Relaxed surfaces of SrSnO3 (Pnma)

Miller indices refer to the conventional cell with roughly a = 5.7 Å, b = 8.1 Å, c = 5.7 Å. A slab's termination, or an adsorbate's site, needn't be the most stable one. Unless it was free, the lattice is the bulk crystal's, which may come from another functional.

A (101) slab (36 O, 12 Sn and 12 Sr atoms), relaxed in r2SCAN with the first 20 atoms held:
60
Lattice="8.0873 0 0 0 8.0972 0 0 0 25.9796" pbc="T T F"
O 2.022 1.791 11.749
O 4.331 8.08 11.814
O 7.8 8.08 11.814
O 6.065 5.73 11.857
Sn 0 2.008 12.076
Sn 4.044 2.008 12.076
Sn 0 6.057 12.076
Sn 4.044 6.057 12.076
O 0.287 4.034 12.337
O 3.757 4.034 12.337
O 2.022 6.384 12.294
O 6.065 2.226 12.403
Sr 6.065 0.067 13.969
Sr 6.065 4.161 14.015
O 0.287 1.744 14.098
O 3.757 1.744 14.098
O 4.331 6.315 14.101
O 7.8 6.315 14.101
Sr 2.022 3.898 14.185
Sr 2.022 7.993 14.231
O 6.065 1.709 7.838
O 2.022 5.861 7.757
O 4.291 4.027 7.85
O 7.84 4.027 7.85
Sn 4.066 2.026 8.068
Sn 8.065 2.026 8.068
Sn 0.039 6.026 8.058
Sn 4.005 6.026 8.058
O 2.022 2.136 8.243
O 6.065 6.2 8.245
O 0.151 8.074 8.25
O 3.893 8.074 8.25
Sr 6.065 0.055 9.91
Sr 6.065 4.105 9.872
O 4.309 2.258 10.058
O 7.822 2.258 10.058
Sr 2.022 3.944 10.1
O 0.27 5.823 10.053
O 3.774 5.823 10.053
Sr 2.022 7.992 10.056
O 2.022 5.786 15.841
O 6.065 1.659 15.882
O 4.373 4.034 15.894
O 7.758 4.034 15.894
Sn 0.006 2.009 16.14
Sn 4.038 2.009 16.14
Sn 4.059 6.056 16.148
Sn 8.072 6.056 16.148
O 2.022 2.378 16.3
O 0.329 8.08 16.336
O 3.715 8.08 16.336
O 6.065 6.337 16.465
Sr 6.065 0.249 17.948
Sr 6.065 4.041 17.916
Sr 2.022 4.09 18.04
Sr 2.022 7.818 18.071
O 4.318 2.151 18.151
O 7.813 2.151 18.151
O 0.286 5.88 18.165
O 3.758 5.88 18.165

A (120) slab (48 O, 16 Sn and 16 Sr atoms), relaxed in r2SCAN:
80
Lattice="5.7211 0 0 0 14.0264 0 0 0 28.3583" pbc="T T F"
O 0.279 12.767 7.212
O 4.812 5.832 7.59
Sr 5.68 10.649 8.282
Sr 5.715 3.729 8.409
Sn 0.03 0.052 8.536
O 2.42 3.686 8.565
Sn 0.054 7.106 8.612
O 1.532 8.362 8.609
O 3.273 10.733 8.619
O 4.558 1.549 8.931
O 1.664 0.766 9.386
O 4.425 8.135 9.61
Sn 2.86 2.364 9.95
Sr 3.022 5.798 9.908
O 0.555 5.785 10.041
Sn 2.829 9.393 9.993
Sr 2.831 12.658 10.072
O 5.297 12.889 10.104
O 1.151 10.528 10.532
O 4.255 3.768 10.69
O 1.331 3.154 11.151
O 4.065 10.473 11.343
O 2.404 8.094 11.552
Sr 0.039 1.099 11.708
O 3.275 1.202 11.659
Sn 0.058 4.654 11.714
Sn 5.689 11.665 11.758
Sr 5.65 8.365 11.872
O 1.577 12.885 12.206
O 4.463 6.148 12.312
O 1.588 5.532 12.736
O 4.471 12.863 12.875
Sr 2.85 3.393 13.248
Sn 2.868 0.016 13.326
Sn 2.855 7.027 13.274
O 5.333 3.567 13.411
O 0.401 10.476 13.372
Sr 2.879 10.644 13.504
O 1.291 1.212 13.883
O 4.124 8.477 14.048
O 1.263 7.928 14.31
O 4.151 1.167 14.475
Sr 0.019 5.76 14.855
O 2.473 12.838 14.947
Sn 0.007 2.362 15.033
O 3.262 5.929 14.986
Sn 5.716 9.378 15.084
Sr 5.711 13.012 15.111
O 1.611 3.542 15.483
O 4.449 10.873 15.622
O 1.603 10.256 16.047
O 4.438 3.519 16.153
Sr 2.789 8.039 16.486
Sr 2.9 1.279 16.65
Sn 2.829 4.739 16.601
Sn 2.918 11.75 16.644
O 0.414 1.176 16.699
O 5.265 8.311 16.806
O 1.205 5.932 17.015
O 4.191 13.25 17.207
O 1.395 12.636 17.668
O 4.011 5.876 17.827
O 2.436 3.516 18.254
Sr 5.692 3.747 18.286
O 3.415 10.619 18.317
Sn 5.72 0.014 18.408
Sn 5.689 7.012 18.366
Sr 0.162 10.606 18.45
O 1.564 8.269 18.748
O 4.524 1.612 18.972
O 1.698 0.829 19.427
O 0.413 5.672 19.739
O 4.393 8.043 19.749
Sn 2.914 9.299 19.747
Sn 2.89 2.327 19.822
O 5.28 12.719 19.793
Sr 2.855 12.676 19.949
Sr 2.819 5.756 20.076
O 1.951 10.572 20.768
O 3.14 3.638 21.146
